Relaxed structures: amorphous Ga52In48 oxide

A learned potential made each cell by melting and quenching, and DFT then relaxed it at 0 K.

A cell of the glass, with its volume free (Ga21In19O60), relaxed in r2SCAN+rVV10:
100
Lattice="10.9513 0 0 0 10.9513 0 0 0 10.9513" pbc="T T T"
In 1.125 1.677 0.077
In 9.633 4.226 0.212
O 5.742 5.962 0.218
O 9.509 8.47 0.231
O 2.564 0.005 0.366
O 8.232 5.806 0.439
O 10.767 10.95 0.353
O 7.716 0.135 0.681
In 5.361 7.957 0.728
Ga 2.716 9.212 0.813
O 7.876 3.176 1.102
O 5.216 1.437 1.151
Ga 6.826 4.805 1.504
In 0.904 6.185 1.509
O 2.578 4.976 1.819
O 1.625 8.083 1.773
O 10.844 4.13 1.93
O 5.061 4.155 1.918
In 8.739 7.486 1.922
O 4.227 9.136 1.931
O 1.587 1.924 2.14
Ga 10.519 10.488 2.11
O 6.735 7.785 2.382
In 7.79 1.211 2.663
Ga 4.675 2.431 2.763
Ga 1.541 3.609 2.802
O 9.806 1.046 2.946
O 10.3 6.553 2.872
O 9.475 9.211 2.913
O 1.164 10.188 3.03
O 7.65 5.226 3.178
Ga 3.649 5.263 3.428
Ga 2.07 0.729 3.498
O 3.883 0.872 3.494
O 6.303 2.333 3.631
In 4.948 10.056 3.582
Ga 1.841 8.454 3.663
O 3.33 3.413 3.838
In 9.788 4.71 3.793
O 6.923 10.608 3.766
O 2.457 6.61 4.058
In 6.662 7.004 4.316
O 0.915 4.184 4.492
O 5.099 5.558 4.499
O 8.86 3.021 4.628
O 3.197 9.324 4.607
Ga 9.852 8.866 4.708
In 6.938 3.844 4.824
O 1.215 1.35 5.021
O 0.557 8.228 5.032
In 10.097 1.387 5.058
O 8.24 8.112 5.287
O 5.679 8.801 5.289
Ga 7.381 9.844 5.404
In 1.036 6.195 5.57
O 9.27 10.455 5.602
O 9.987 5.706 5.665
In 2.341 2.893 5.826
O 7.106 5.651 5.909
Ga 3.977 8.702 6.155
O 3.532 1.374 6.778
O 6.126 3.334 6.842
O 3.284 4.476 6.773
In 5.115 5.451 6.795
O 6.912 10.923 6.864
O 9.778 1.623 7.166
In 8.698 6.024 7.156
O 4.127 7.198 7.172
In 5.487 1.416 7.521
O 2.998 9.474 7.545
O 1 3.465 7.58
O 1.262 6.425 7.631
Ga 8.476 0.483 7.75
Ga 2.829 0.251 8.097
Ga 2.078 4.825 8.179
Ga 10.334 2.974 8.266
O 8.888 4.193 8.415
Ga 7.035 3.749 8.499
O 6.609 5.634 8.451
O 7.391 1.73 8.746
In 2.681 7.66 8.728
O 8.846 7.141 8.841
O 1.219 0.61 8.925
O 9.188 10.284 9.032
O 4.448 0.533 9.153
O 0.766 8.573 9.454
O 3.009 5.551 9.555
Ga 0.074 10.273 9.577
O 5.76 3.393 9.857
Ga 7.256 6.605 9.899
Ga 10.356 7.393 9.852
O 10.514 2.715 10.097
O 6.852 8.43 10.291
O 3.608 8.238 10.479
O 2.948 2.692 10.612
O 0.04 5.851 10.597
Ga 8.226 9.675 10.557
Ga 3.932 1.122 10.827
In 6.843 1.832 10.78
In 4.125 4.453 10.905

A cell of the glass, with its volume free (Ga21In19O60), relaxed in r2SCAN+rVV10:
100
Lattice="10.7433 0 0 0 10.7433 0 0 0 10.7433" pbc="T T T"
O 3.869 4.992 0.11
O 4.963 2.396 0.324
In 2.942 3.006 0.417
O 9.823 3.198 0.465
O 8.94 5.953 0.721
O 9.896 8.605 0.704
Ga 5.124 6.034 0.933
Ga 5.576 8.93 1.078
O 1.395 9.619 1.345
O 4.597 10.505 1.333
O 1.375 4.089 1.357
Ga 10.313 10.429 1.426
Ga 8.67 7.573 1.606
O 7.328 8.903 1.597
In 7.878 4.233 1.664
Ga 2.591 0.269 1.785
O 1.375 7.012 1.758
O 4.453 7.592 1.756
O 0.657 1.154 2.052
Ga 0.079 2.885 2.163
In 5.397 1.451 2.276
O 6.249 5.493 2.273
O 3.316 1.888 2.419
Ga 1.673 8.482 2.928
O 9.26 10.482 2.902
O 6.532 3.087 2.965
O 9.394 3.806 2.969
In 1.804 5.371 3.052
O 3.627 4.341 3.411
O 2.883 9.873 3.423
O 8.565 7.578 3.453
Ga 7.727 9.519 3.457
O 6.607 0.514 3.698
Ga 5.434 4.523 3.758
O 0.971 3.508 3.865
In 4.515 7.592 4.042
O 6.094 8.817 4.035
O 2.491 7.093 4.143
In 2.759 2.538 4.36
O 0.06 5.963 4.44
O 0.528 8.922 4.377
In 10.258 0.192 4.687
In 7.296 2.176 4.792
Ga 10.078 3.809 4.805
Ga 9.03 6.481 4.806
O 5.499 6 4.922
O 9.3 2.071 5.108
O 1.341 1.056 5.196
O 4.044 0.926 5.279
Ga 0.948 7.371 5.314
O 8.432 9.989 5.286
Ga 2.601 10.348 5.279
O 8.44 4.812 5.428
O 5.652 3.391 5.472
In 5.637 10.154 5.523
O 3.946 8.829 5.82
O 3.043 3.297 6.344
O 9.502 7.511 6.367
O 6.343 1.133 6.557
O 10.613 4.09 6.631
Ga 4.526 2.133 6.815
In 5.609 5.118 6.763
Ga 8.349 8.951 6.796
O 1.797 9.65 6.827
O 6.527 8.731 6.929
O 1.606 6.92 6.97
Ga 8.845 4.382 7.326
In 1.336 2.849 7.354
Ga 2.989 8.204 7.359
O 4.317 6.655 7.843
Ga 7.541 1.008 7.917
O 7.314 5.447 7.878
O 8.489 2.643 8.027
O 3.748 0.943 8.093
O 8.647 10.29 8.103
O 4.94 3.652 8.234
In 10.575 7.071 8.17
O 0.429 1.337 8.355
In 6.019 7.863 8.686
In 1.845 10.629 8.684
In 3.149 5.297 8.925
O 9.639 5.265 8.892
O 8.418 7.76 9.033
O 0.248 8.971 9.09
O 2.992 8.831 9.195
O 1.852 3.704 9.294
O 6.559 1.335 9.415
In 9.683 1.961 9.613
O 1.331 6.345 9.618
Ga 6.011 3.106 9.675
Ga 7.918 5.859 9.717
Ga 9.233 9.342 9.734
In 4.651 0.411 9.917
O 5.7 9.367 10.005
O 6.273 6.653 10.343
O 7.304 4.127 10.406
O 9.378 0.243 10.648
O 2.578 0.888 10.625
In 0.157 4.928 10.6
In 1.52 8.113 10.668

A cell of the glass, with its volume free (Ga21In19O60), relaxed in r2SCAN+rVV10:
100
Lattice="10.8974 0 0 0 10.8974 0 0 0 10.8974" pbc="T T T"
O 2.862 3.422 0.114
O 5.594 7.408 0.161
Ga 10.744 6.41 0.339
Ga 2.128 10.026 0.521
In 9.71 10.036 0.509
O 8.998 5.929 0.63
O 2.491 0.903 0.83
O 3.36 5.731 0.94
Ga 6.574 8.802 0.871
Ga 3.956 7.44 1.114
O 8.132 0.725 1.343
In 4.751 3.963 1.278
O 5.68 10.377 1.291
Ga 1.926 4.55 1.439
Ga 9.491 1.994 1.552
O 10.189 8.155 1.569
O 6.556 4.881 1.682
O 10.702 0.589 1.845
Ga 8.714 7.039 2.085
Ga 1.392 1.452 2.241
O 0.775 3.24 2.216
O 0.671 5.96 2.189
O 1.86 9.438 2.261
O 7.223 7.969 2.381
O 5.541 2.486 2.707
O 9.071 3.309 2.72
O 4.385 8.07 2.795
O 3.305 3.948 2.926
In 6.794 0.59 2.953
Ga 10.455 4.508 3.088
In 0.756 7.93 3.152
O 8.976 5.825 3.395
In 7.165 3.887 3.506
O 2.5 1.009 3.623
Ga 4.035 2.041 3.734
In 3.433 9.813 3.67
O 4.948 0.337 4.112
In 6.064 7.61 4.124
O 7.158 9.766 4.311
O 5.646 5.409 4.416
O 7.391 1.913 4.5
Ga 3.879 4.808 4.502
O 10.29 8.156 4.791
O 2.085 8.647 4.794
O 10.815 4.871 4.851
O 3.97 3.072 5.314
Ga 9.187 5.896 5.281
O 2.736 5.899 5.375
O 4.843 8.86 5.425
O 8.059 4.308 5.525
O 7.679 7.14 5.524
Ga 5.884 10.483 5.631
In 8.642 9.204 5.698
Ga 0.696 8.908 5.997
In 8.048 2.223 6.4
In 3.391 7.629 6.449
In 0.968 5.472 6.494
O 10.741 10.423 6.487
In 6.672 5.381 6.605
O 7.487 10.877 6.689
O 4.704 0.534 6.834
Ga 4.526 2.364 6.884
O 5.062 6.45 7.039
O 9.795 5.86 7.082
O 1.16 7.497 7.086
O 6.207 3.185 7.253
O 8.939 8.687 7.705
O 2.733 9.382 7.69
O 9.5 2.242 7.938
O 1.505 4.323 8.055
Ga 4.234 10.263 8.212
In 0.101 0.268 8.374
Ga 9.205 7.015 8.386
O 5.662 9.135 8.524
O 3.917 2.832 8.565
In 7.615 9.941 8.709
O 7.475 6.329 8.76
O 3.192 6.785 8.754
In 5.343 7.102 8.99
O 1.354 1.697 9.11
In 1.638 8.134 9.118
Ga 5.756 3.199 9.196
In 0.146 3.424 9.299
O 6.804 0.913 9.365
In 3.011 4.869 9.459
O 9.308 0.151 9.561
Ga 8.47 1.896 9.583
O 7.541 3.514 9.616
O 10.624 7.277 9.605
O 4.008 0.226 9.811
O 5.216 4.953 9.778
Ga 2.967 1.798 10.065
O 0.737 9.859 10.142
O 7.997 8.999 10.65
O 9.782 2.63 10.733
O 0.887 4.98 10.669
In 7.263 5.278 10.661
Ga 5.618 0.637 10.771
O 5.245 2.404 10.863
O 2.962 8.494 10.851

A cell of the glass, with its volume free (Ga21In19O60), relaxed in r2SCAN+rVV10:
100
Lattice="10.7327 0 0 0 10.7327 0 0 0 10.7327" pbc="T T T"
O 3.304 10.122 0.128
Ga 3.359 1.183 0.232
In 10.693 1.181 0.161
In 6.756 2.136 0.232
In 3.78 4.028 0.204
O 8.38 9.508 0.17
O 8.03 3.662 0.746
In 7.194 5.712 0.688
O 6.315 7.717 0.708
O 1.899 2.021 0.999
Ga 1.964 9.189 1.048
O 4.744 2.105 1.163
O 5.452 4.836 1.353
Ga 6.995 9.399 1.417
O 0.495 10.273 1.477
O 10.613 7.451 1.748
O 7.074 0.763 1.821
In 1.502 6.09 1.824
O 9.725 1.649 1.967
O 0.318 4.331 1.956
Ga 9.271 3.98 2.091
O 2.716 7.859 2.07
O 3.016 4.552 2.185
O 8.44 5.717 2.332
O 5.424 9.554 2.54
O 7.99 8.634 2.846
In 1.707 2.933 2.872
Ga 9.231 7.279 2.919
In 5.171 0.832 2.981
Ga 4.636 4.921 2.982
Ga 8.162 1.591 3.113
Ga 10.626 0.193 3.16
In 6.198 8.011 3.747
O 8.744 3.315 3.766
O 4.543 6.613 3.897
Ga 3.009 7.765 3.885
O 3.445 1.385 3.975
O 0.93 9.63 4.094
O 0.629 1.641 4.189
O 9.037 0.409 4.252
O 1.575 6.679 4.287
O 6.67 1.46 4.399
O 5.173 3.967 4.455
O 2.352 3.879 4.624
O 9.58 6.996 4.661
O 6.936 6.441 4.942
O 3.583 9.084 5.033
In 2.213 0.064 5.308
Ga 10.103 2.568 5.307
In 8.666 5.172 5.326
Ga 3.555 2.753 5.398
O 6.399 9.331 5.444
O 10.617 4.351 5.512
In 0.294 8.187 5.503
Ga 6.457 2.984 5.583
Ga 1.559 5.276 5.625
Ga 7.766 10.64 5.55
Ga 5.143 5.79 5.743
O 8.273 3.084 6.201
O 9.069 9.354 6.23
O 3.362 5.499 6.358
O 2.407 1.723 6.51
O 4.991 2.297 6.471
Ga 4.805 9.003 6.475
O 6.275 4.63 6.677
In 7.585 7.816 6.742
O 5.379 7.305 6.911
O 1.312 9.555 6.876
O 10.225 1.661 7
O 0.912 6.692 6.981
O 7.275 0.702 7.176
O 8.679 6.131 7.183
O 4.094 10.228 7.614
Ga 8.443 2.057 7.848
In 10.28 10.331 7.766
Ga 10.152 6.666 8.095
In 5.162 1.218 8.182
In 1.444 2.282 8.218
O 1.426 4.374 8.176
In 2.878 5.88 8.352
O 6.794 8.876 8.396
Ga 6.281 4.575 8.483
O 9.715 8.441 8.597
In 2.463 9.462 8.821
O 6.958 2.874 8.884
O 3.603 7.701 8.973
O 1.071 0.383 9.163
O 8.998 0.744 9.205
O 4.577 4.871 9.2
Ga 7.614 10.209 9.319
O 3.533 2.16 9.378
O 7.012 5.999 9.384
In 5.57 7.562 9.474
O 10.625 2.891 9.717
O 10.109 6.02 9.836
O 6.113 0.435 9.902
Ga 0.527 4.579 9.882
O 1.283 8.409 10.249
O 2.091 5.344 10.574
In 10.002 8.162 10.638
